Relaxed structures: Fm-3m SrS(100) on P42/mnm GeO2(110)

2 cells of SrS(100) on 2 of GeO2(110), with [010] along [001]; the film is strained by +3.3% and −4.5% in the plane and +0.5% along its normal. The learned potential PET-MAD placed the film on the substrate, for up to three pairs of terminations. DFT then relaxed up to 6 Å on each side of the interface, with the rest of the substrate held and the rest of the film rigid, and the same atoms of each slab alone.

The interface (24 Ge, 48 O, 12 S and 12 Sr atoms), relaxed in r2SCAN+rVV10:
96
Lattice="5.7505 0 0 0 6.2219 0 0 0 50.4" pbc="T T F"
O 2.872 0.003 7.237
O 5.748 0.003 7.237
O 1.437 1.957 8.335
O 4.312 1.957 8.335
O 1.436 4.259 8.326
O 4.311 4.259 8.326
Ge 1.435 6.22 8.312
Ge 4.31 6.22 8.312
Ge 2.874 3.109 8.621
Ge 5.749 3.109 8.621
O 0 6.217 9.677
O 2.876 6.217 9.677
O 2.875 3.111 10.419
O 5.75 3.111 10.419
Ge 0 6.221 11.549
Ge 2.875 6.221 11.549
O 1.437 1.223 11.603
O 4.312 1.223 11.603
O 1.438 4.997 11.607
O 4.313 4.997 11.607
Ge 1.437 3.11 11.658
Ge 4.313 3.11 11.658
O 0 3.111 12.815
O 2.875 3.111 12.815
O 0 0 13.505
O 2.875 0 13.505
Ge 1.438 0 14.715
Ge 4.313 0 14.715
O 1.438 1.901 14.715
O 4.313 1.901 14.715
Ge 0 3.111 14.715
Ge 2.875 3.111 14.715
O 1.438 4.321 14.715
O 4.313 4.321 14.715
O 0 0 15.926
O 2.875 0 15.926
O 0 3.111 16.616
O 2.875 3.111 16.616
Ge 0 0 17.826
Ge 2.875 0 17.826
O 1.438 1.21 17.826
O 4.313 1.21 17.826
Ge 1.438 3.111 17.826
Ge 4.313 3.111 17.826
O 1.438 5.012 17.826
O 4.313 5.012 17.826
O 0 3.111 19.036
O 2.875 3.111 19.036
O 0 0 19.727
O 2.875 0 19.727
Ge 1.438 0 20.894
Ge 4.313 0 20.906
O 1.437 1.89 20.929
O 4.313 1.892 20.948
O 1.437 4.331 20.929
O 4.314 4.33 20.947
Ge 0.005 3.11 20.983
Ge 2.87 3.111 20.983
O 2.857 0 22.135
O 0.018 6.22 22.136
O 0.022 3.111 22.853
O 2.852 3.109 22.854
Ge 2.884 6.221 23.955
Ge 5.74 6.22 23.956
O 4.313 1.17 24.111
Ge 4.312 3.11 24.101
O 4.312 5.049 24.108
O 1.436 1.16 24.25
Ge 1.438 3.108 24.274
O 1.437 5.059 24.251
O 2.933 3.11 25.285
O 5.692 3.108 25.284
S 4.315 6.205 27.357
Sr 4.314 3.092 27.563
Sr 1.439 6.199 27.915
S 1.439 3.087 28.065
S 4.314 3.091 30.832
S 1.439 6.2 30.85
Sr 4.314 6.201 30.827
Sr 1.439 3.089 30.892
S 1.439 3.09 33.867
Sr 4.314 3.09 33.867
Sr 1.439 6.201 33.867
S 4.314 6.201 33.867
Sr 1.439 3.09 36.894
S 4.314 3.09 36.894
S 1.439 6.201 36.894
Sr 4.314 6.201 36.894
S 1.443 3.09 39.905
Sr 4.317 3.094 39.922
Sr 1.441 6.205 39.922
S 4.319 6.201 39.905
Sr 1.442 3.091 42.872
S 4.318 3.091 42.918
S 1.442 6.202 42.918
Sr 4.317 6.202 42.872

The strained slab of Fm-3m SrS(100) alone (12 S and 12 Sr atoms), relaxed in r2SCAN+rVV10:
24
Lattice="5.7505 0 0 0 6.2219 0 0 0 28.8" pbc="T T F"
S 1.437 3.089 6.861
Sr 4.312 3.089 6.909
Sr 1.44 6.2 6.909
S 4.314 6.2 6.859
Sr 1.437 3.089 9.858
S 4.311 3.09 9.878
S 1.435 6.202 9.877
Sr 4.312 6.203 9.858
S 1.435 3.088 12.889
Sr 4.311 3.088 12.889
Sr 1.435 6.199 12.889
S 4.311 6.199 12.889
Sr 1.435 3.088 15.916
S 4.311 3.088 15.916
S 1.435 6.199 15.916
Sr 4.311 6.199 15.916
S 1.44 3.089 18.927
Sr 4.313 3.093 18.945
Sr 1.438 6.204 18.945
S 4.315 6.2 18.927
Sr 1.438 3.09 21.894
S 4.314 3.09 21.941
S 1.439 6.201 21.941
Sr 4.314 6.2 21.894
